Relaxed structures: Pm-3m SrTl(100) on Pnma BaH2(100)

2 cells of SrTl(100) on 1 of BaH2(100), with [010] along [010]; the film is strained by +2.3% and −3.0% in the plane and +0.4% along its normal. The learned potential PET-MAD placed the film on the substrate, for up to three pairs of terminations. DFT then relaxed up to 6 Å on each side of the interface, with the rest of the substrate held and the rest of the film rigid, and the same atoms of each slab alone.

The interface (12 Ba, 24 H, 6 Sr and 6 Tl atoms), relaxed in r2SCAN+rVV10:
48
Lattice="4.1273 0 0 0 7.8268 0 0 0 44.8" pbc="T T F"
H 3.101 5.334 6.938
H 3.101 0.617 7.277
Ba 1.039 6.835 7.871
Ba 3.099 3.038 8.21
H 1.033 4.38 8.856
H 1.034 1.414 9.514
H 3.096 6.381 9.991
H 3.097 3.36 10.793
Ba 1.035 4.818 11.427
Ba 3.097 0.873 11.508
H 1.032 7.278 12.187
H 1.032 2.487 12.971
H 3.095 5.339 13.368
H 3.095 0.549 14.152
Ba 1.032 6.934 14.788
Ba 3.095 3.02 14.924
H 1.032 4.462 15.561
H 1.032 1.426 16.344
H 3.095 6.401 16.741
H 3.095 3.365 17.525
Ba 1.032 4.806 18.162
Ba 3.095 0.893 18.297
H 1.032 7.278 18.934
H 1.032 2.487 19.717
H 3.095 5.339 20.115
H 3.095 0.549 20.898
Ba 1.031 6.946 21.547
Ba 3.094 3.02 21.661
H 1.03 4.472 22.273
H 1.03 1.417 23.106
H 3.094 6.41 23.564
H 3.093 3.43 24.23
Ba 1.029 4.795 24.893
Ba 3.093 0.958 25.109
H 1.029 7.243 25.753
H 1.029 2.417 25.899
Tl 1.029 7.051 27.789
Tl 1.029 2.553 27.864
Sr 3.093 4.81 29.439
Sr 3.092 0.881 29.967
Tl 1.028 6.59 31.838
Tl 1.028 3.009 31.858
Sr 3.091 0.89 33.885
Sr 3.091 4.803 33.885
Tl 1.028 2.849 36.024
Tl 1.028 6.762 36.024
Sr 3.092 0.888 37.867
Sr 3.092 4.801 37.867

The strained slab of Pm-3m SrTl(100) alone (6 Sr and 6 Tl atoms), relaxed in r2SCAN+rVV10:
12
Lattice="4.1273 0 0 0 7.8268 0 0 0 23.04" pbc="T T F"
Tl 1.012 3.236 6.532
Tl 1.033 6.369 6.532
Sr 3.088 0.89 7.98
Sr 3.086 4.804 8.728
Tl 1.023 2.605 10.333
Tl 1.023 7.003 10.334
Sr 3.087 0.893 12.534
Sr 3.087 4.806 12.534
Tl 1.024 2.852 14.673
Tl 1.024 6.765 14.673
Sr 3.087 0.891 16.516
Sr 3.087 4.804 16.516

The interface (12 Ba, 24 H, 6 Sr and 6 Tl atoms), relaxed in r2SCAN+rVV10:
48
Lattice="4.1273 0 0 0 7.8268 0 0 0 44.8" pbc="T T F"
H 3.101 5.334 6.572
H 3.101 0.617 6.911
Ba 1.039 6.835 7.505
Ba 3.099 3.038 7.844
H 1.033 4.38 8.49
H 1.034 1.414 9.148
H 3.096 6.381 9.625
H 3.097 3.36 10.427
Ba 3.097 0.873 11.143
Ba 1.035 4.818 11.061
H 1.032 7.278 11.822
H 1.032 2.487 12.605
H 3.095 5.339 13.002
H 3.095 0.549 13.786
Ba 1.032 6.934 14.423
Ba 3.095 3.02 14.558
H 1.032 4.462 15.195
H 1.032 1.426 15.978
H 3.095 6.401 16.376
H 3.095 3.365 17.159
Ba 1.032 4.806 17.796
Ba 3.095 0.893 17.931
H 1.032 7.278 18.568
H 1.032 2.487 19.351
H 3.095 5.339 19.749
H 3.095 0.549 20.532
Ba 1.032 6.956 21.178
Ba 3.097 3.01 21.302
H 1.034 4.481 21.921
H 1.036 1.421 22.773
H 3.1 6.461 23.223
H 3.1 3.424 23.872
Ba 1.038 4.823 24.506
Ba 3.107 0.99 24.826
H 1.045 7.245 25.66
H 1.042 2.449 25.81
Sr 1.052 6.879 28.123
Sr 1.051 2.955 28.195
Tl 3.115 0.976 29.972
Tl 3.115 4.946 30.041
Sr 1.053 2.953 32.179
Sr 1.053 6.882 32.185
Tl 3.118 1.006 34.294
Tl 3.118 4.92 34.294
Sr 1.056 2.963 36.249
Sr 1.056 6.876 36.249
Tl 3.123 1.002 38.215
Tl 3.123 4.915 38.215

The strained slab of Pm-3m SrTl(100) alone (6 Sr and 6 Tl atoms), relaxed in r2SCAN+rVV10:
12
Lattice="4.1273 0 0 0 7.8268 0 0 0 23.04" pbc="T T F"
Sr 1.061 2.972 6.393
Sr 1.061 6.885 6.397
Tl 3.124 1.016 8.253
Tl 3.124 4.928 8.253
Sr 1.06 2.972 10.473
Sr 1.06 6.886 10.473
Tl 3.123 1.016 12.603
Tl 3.123 4.93 12.603
Sr 1.062 2.973 14.558
Sr 1.062 6.886 14.558
Tl 3.129 1.012 16.524
Tl 3.129 4.925 16.524
